Relaxed structures: R-3m NaRhO2(10-14) on I-42d CdGeAs2(101)

4 cells of NaRhO2(10-14) on 2 of CdGeAs2(101), with [20-2-1] along [010]; the film is strained by +2.4% and −3.9% in the plane and +0.7% along its normal. The learned potential PET-MAD placed the film on the substrate, for up to three pairs of terminations. DFT then relaxed up to 6 Å on each side of the interface, with the rest of the substrate held and the rest of the film rigid, and the same atoms of each slab alone.

The interface (40 As, 20 Cd, 20 Ge, 36 Na, 72 O and 36 Rh atoms), relaxed in r2SCAN+rVV10:
224
Lattice="5.96 0 0 0 12.7451 0 0 0 60.48" pbc="T T F"
As 0.977 7.256 7.453
Cd 2.906 5.736 7.932
Cd 2.511 8.999 8.724
As 1.268 11.304 8.979
As 4.722 4.447 9.138
Ge 0.043 6.516 9.574
As 1.612 2.264 9.943
Ge 2.651 0.144 10.131
As 4.61 8.47 10.246
Ge 3.029 4.044 10.898
Ge 5.907 10.433 10.86
As 1.523 5.924 11.446
As 4.539 12.382 11.475
Cd 0.113 1.718 12.12
Cd 2.962 7.969 12.239
As 4.316 3.532 12.892
As 1.303 9.923 12.853
Cd 0 5.48 13.527
Cd 2.98 11.852 13.527
As 1.49 1.129 14.336
As 4.47 7.501 14.336
Ge 2.98 2.99 14.844
Ge 0 9.363 14.844
As 1.661 4.932 15.502
As 4.641 11.304 15.502
Ge 0 0.501 16.161
Ge 2.98 6.873 16.161
As 4.47 2.362 16.668
As 1.49 8.735 16.668
Cd 0 4.384 17.478
Cd 2.98 10.756 17.478
As 4.299 6.325 18.136
As 1.319 12.698 18.136
Cd 2.98 1.894 18.795
Cd 0 8.267 18.795
As 1.49 3.916 19.604
As 4.47 10.288 19.604
Ge 2.98 5.777 20.112
Ge 0 12.15 20.112
As 4.641 1.346 20.771
As 1.661 7.719 20.771
Ge 0 3.288 21.429
Ge 2.98 9.66 21.429
As 4.47 5.149 21.937
As 1.49 11.522 21.937
Cd 2.98 0.798 22.746
Cd 0 7.171 22.746
As 1.319 2.74 23.405
As 4.299 9.112 23.405
Cd 2.98 4.681 24.063
Cd 0 11.054 24.063
As 4.47 0.33 24.873
As 1.49 6.703 24.873
Ge 0 2.192 25.38
Ge 2.98 8.564 25.38
As 4.641 4.133 26.039
As 1.661 10.506 26.039
Ge 0 6.075 26.697
Ge 2.98 12.448 26.697
As 1.49 1.564 27.205
As 4.47 7.937 27.205
Cd 2.98 3.585 28.014
Cd 0 9.958 28.014
As 1.368 5.577 28.641
As 4.264 11.836 28.748
Cd 0.064 0.931 29.324
Cd 2.936 7.608 29.336
As 4.58 3.097 29.98
As 1.398 9.526 30.216
Ge 5.899 5.093 30.529
Ge 3.071 11.17 30.833
As 1.747 0.469 31.344
As 4.73 7.098 31.257
Ge 2.788 2.64 31.544
Ge 0.422 8.684 32.326
As 1.237 4.255 32.387
As 4.689 10.535 32.742
Cd 5.626 0.199 32.863
Cd 3.297 5.842 32.96
As 4.271 2.731 33.465
Na 1.635 10.636 35.036
O 3.265 2.664 35.072
Na 1.641 1.058 35.224
O 3.262 5.9 35.171
Na 1.561 7.531 35.164
O 3.29 9.041 35.225
Rh 4.533 10.643 35.185
O 3.306 12.281 35.193
Rh 4.646 1.078 35.264
Na 1.585 4.317 35.297
Rh 4.619 4.285 35.292
Rh 4.566 7.511 35.314
O 5.927 12.245 35.426
O 5.944 2.713 35.547
O 5.899 5.863 35.47
O 5.878 9.084 35.469
O 4.753 7.473 37.305
O 4.744 10.673 37.331
O 4.715 1.075 37.355
O 4.71 4.335 37.39
Na 3.066 2.698 37.533
Rh 0.089 5.895 37.511
Na 3.042 5.905 37.504
Rh 0.081 9.085 37.497
Na 3.054 9.097 37.5
Rh 0.091 12.244 37.493
Na 3.051 12.23 37.488
Rh 0.065 2.698 37.552
O 1.386 1.127 37.662
O 1.378 4.283 37.676
O 1.398 7.486 37.658
O 1.384 10.66 37.658
O 0.256 2.701 39.614
O 0.264 5.895 39.581
O 0.265 9.075 39.578
O 0.26 12.258 39.559
Rh 1.573 1.106 39.725
Na 4.554 1.099 39.729
Rh 1.573 4.296 39.732
Na 4.556 4.303 39.74
Rh 1.577 7.486 39.72
Na 4.561 7.488 39.726
Rh 1.575 10.666 39.718
Na 4.558 10.668 39.71
O 2.887 2.701 39.877
O 2.892 5.891 39.872
O 2.893 9.076 39.873
O 2.889 12.261 39.872
O 1.752 1.106 41.781
O 1.752 4.292 41.781
O 1.752 7.479 41.781
O 1.752 10.665 41.781
Na 0.09 2.704 41.931
Rh 3.069 2.704 41.932
Na 0.09 5.89 41.931
Rh 3.069 5.89 41.932
Na 0.09 9.076 41.931
Rh 3.069 9.076 41.932
Na 0.09 12.263 41.931
Rh 3.069 12.262 41.932
O 4.39 1.115 42.081
O 4.39 4.301 42.081
O 4.39 7.487 42.081
O 4.39 10.674 42.081
O 3.253 2.699 43.992
O 3.253 5.886 43.992
O 3.253 9.072 43.992
O 3.253 12.258 43.992
Na 1.591 1.111 44.142
Rh 4.57 1.11 44.143
Na 1.591 4.297 44.142
Rh 4.57 4.297 44.143
Na 1.591 7.483 44.142
Rh 4.57 7.483 44.143
Na 1.591 10.669 44.142
Rh 4.57 10.669 44.143
O 5.891 2.708 44.292
O 5.891 5.894 44.292
O 5.891 9.081 44.292
O 5.891 12.267 44.292
O 4.754 1.106 46.202
O 4.754 4.292 46.202
O 4.754 7.479 46.202
O 4.754 10.665 46.202
Rh 0.111 2.704 46.353
Na 3.092 2.704 46.352
Rh 0.111 5.89 46.353
Na 3.092 5.89 46.352
Rh 0.111 9.076 46.353
Na 3.092 9.076 46.352
Rh 0.111 12.262 46.353
Na 3.092 12.263 46.352
O 1.432 1.115 46.502
O 1.432 4.301 46.502
O 1.432 7.487 46.502
O 1.432 10.674 46.502
O 0.294 2.699 48.413
O 0.294 5.886 48.413
O 0.294 9.072 48.413
O 0.294 12.258 48.413
Rh 1.618 1.107 48.55
Na 4.598 1.107 48.532
Rh 1.618 4.293 48.55
Na 4.598 4.293 48.532
Rh 1.618 7.48 48.55
Na 4.598 7.479 48.532
Rh 1.618 10.666 48.55
Na 4.598 10.665 48.532
O 2.938 2.699 48.669
O 2.938 5.885 48.669
O 2.938 9.072 48.669
O 2.938 12.258 48.669
O 1.827 1.104 50.607
O 1.827 4.29 50.607
O 1.827 7.477 50.607
O 1.827 10.663 50.607
Na 0.182 2.697 50.749
Rh 3.132 2.697 50.741
Na 0.182 5.884 50.749
Rh 3.132 5.884 50.741
Na 0.182 9.07 50.749
Rh 3.132 9.07 50.741
Na 0.182 12.256 50.749
Rh 3.132 12.256 50.741
O 4.449 1.102 50.91
O 4.449 4.288 50.91
O 4.449 7.475 50.91
O 4.449 10.661 50.91
O 3.319 2.694 52.793
O 3.319 5.881 52.793
O 3.319 9.067 52.793
O 3.319 12.253 52.793
Rh 4.659 1.102 52.897
Rh 4.659 4.288 52.897
Rh 4.659 7.474 52.897
Rh 4.659 10.661 52.897
O 5.914 2.695 53.042
O 5.914 5.881 53.042
O 5.914 9.067 53.042
O 5.914 12.254 53.042
Na 1.643 1.104 53.068
Na 1.643 4.29 53.068
Na 1.643 7.476 53.068
Na 1.643 10.663 53.068

The strained slab of R-3m NaRhO2(10-14) alone (36 Na, 72 O and 36 Rh atoms), relaxed in r2SCAN+rVV10:
144
Lattice="5.96 0 0 0 12.7451 0 0 0 32" pbc="T T F"
Na 1.573 1.116 7.024
Na 1.573 4.302 7.024
Na 1.573 7.488 7.023
Na 1.573 10.675 7.022
O 3.27 2.709 7.053
O 3.27 5.895 7.053
O 3.27 9.082 7.053
O 3.27 12.268 7.053
Rh 4.513 1.116 7.216
Rh 4.513 4.302 7.216
Rh 4.513 7.488 7.216
Rh 4.513 10.675 7.216
O 5.864 2.709 7.345
O 5.864 5.895 7.345
O 5.864 9.082 7.345
O 5.864 12.268 7.345
O 4.744 1.116 9.192
O 4.744 4.302 9.192
O 4.744 7.489 9.192
O 4.744 10.675 9.192
Rh 0.082 2.709 9.379
Na 3.032 2.709 9.357
Rh 0.082 5.896 9.379
Na 3.032 5.896 9.357
Rh 0.082 9.082 9.379
Na 3.032 9.082 9.357
Rh 0.082 12.268 9.379
Na 3.032 12.268 9.357
O 1.38 1.116 9.534
O 1.38 4.303 9.534
O 1.38 7.489 9.534
O 1.38 10.675 9.534
O 0.274 2.709 11.455
O 0.274 5.896 11.455
O 0.274 9.082 11.455
O 0.274 12.268 11.455
Rh 1.587 1.116 11.59
Na 4.57 1.116 11.594
Rh 1.587 4.302 11.59
Na 4.57 4.303 11.594
Rh 1.587 7.489 11.59
Na 4.57 7.489 11.594
Rh 1.587 10.675 11.59
Na 4.57 10.675 11.594
O 2.906 2.71 11.733
O 2.906 5.896 11.733
O 2.906 9.082 11.733
O 2.906 12.268 11.733
O 1.773 1.113 13.645
O 1.773 4.299 13.645
O 1.773 7.486 13.645
O 1.773 10.672 13.645
Na 0.112 2.711 13.795
Rh 3.091 2.711 13.796
Na 0.112 5.897 13.795
Rh 3.091 5.897 13.796
Na 0.112 9.083 13.795
Rh 3.091 9.083 13.796
Na 0.112 12.27 13.795
Rh 3.091 12.269 13.796
O 4.411 1.122 13.945
O 4.411 4.308 13.945
O 4.411 7.494 13.945
O 4.411 10.681 13.945
O 3.274 2.706 15.855
O 3.274 5.893 15.855
O 3.274 9.079 15.855
O 3.274 12.265 15.855
Na 1.613 1.118 16.005
Rh 4.591 1.117 16.006
Na 1.613 4.304 16.005
Rh 4.591 4.304 16.006
Na 1.613 7.49 16.005
Rh 4.591 7.49 16.006
Na 1.613 10.676 16.005
Rh 4.591 10.676 16.006
O 5.912 2.715 16.155
O 5.912 5.901 16.155
O 5.912 9.088 16.155
O 5.912 12.274 16.155
O 4.775 1.113 18.065
O 4.775 4.299 18.065
O 4.775 7.486 18.065
O 4.775 10.672 18.065
Rh 0.133 2.711 18.217
Na 3.114 2.711 18.216
Rh 0.133 5.897 18.217
Na 3.114 5.897 18.216
Rh 0.133 9.083 18.217
Na 3.114 9.083 18.216
Rh 0.133 12.269 18.217
Na 3.114 12.27 18.216
O 1.453 1.122 18.366
O 1.453 4.308 18.366
O 1.453 7.494 18.366
O 1.453 10.681 18.366
O 0.316 2.706 20.276
O 0.316 5.893 20.276
O 0.316 9.079 20.276
O 0.316 12.265 20.276
Rh 1.639 1.114 20.413
Na 4.619 1.114 20.396
Rh 1.639 4.301 20.413
Na 4.619 4.3 20.396
Rh 1.639 7.487 20.413
Na 4.619 7.486 20.396
Rh 1.639 10.673 20.413
Na 4.619 10.672 20.396
O 2.959 2.706 20.532
O 2.959 5.892 20.532
O 2.959 9.079 20.532
O 2.959 12.265 20.532
O 1.849 1.111 22.47
O 1.849 4.297 22.47
O 1.849 7.484 22.47
O 1.849 10.67 22.47
Na 0.203 2.704 22.612
Rh 3.154 2.704 22.605
Na 0.203 5.891 22.612
Rh 3.154 5.891 22.605
Na 0.203 9.077 22.612
Rh 3.154 9.077 22.605
Na 0.203 12.263 22.612
Rh 3.154 12.263 22.605
O 4.47 1.109 22.773
O 4.47 4.295 22.773
O 4.47 7.482 22.773
O 4.47 10.668 22.773
O 3.34 2.701 24.657
O 3.34 5.888 24.657
O 3.34 9.074 24.657
O 3.34 12.26 24.657
Rh 4.68 1.109 24.761
Rh 4.68 4.295 24.761
Rh 4.68 7.481 24.761
Rh 4.68 10.668 24.761
Na 1.664 1.111 24.931
O 5.935 2.702 24.905
Na 1.664 4.297 24.931
O 5.935 5.888 24.905
Na 1.664 7.483 24.931
O 5.935 9.074 24.905
Na 1.664 10.669 24.931
O 5.935 12.261 24.905
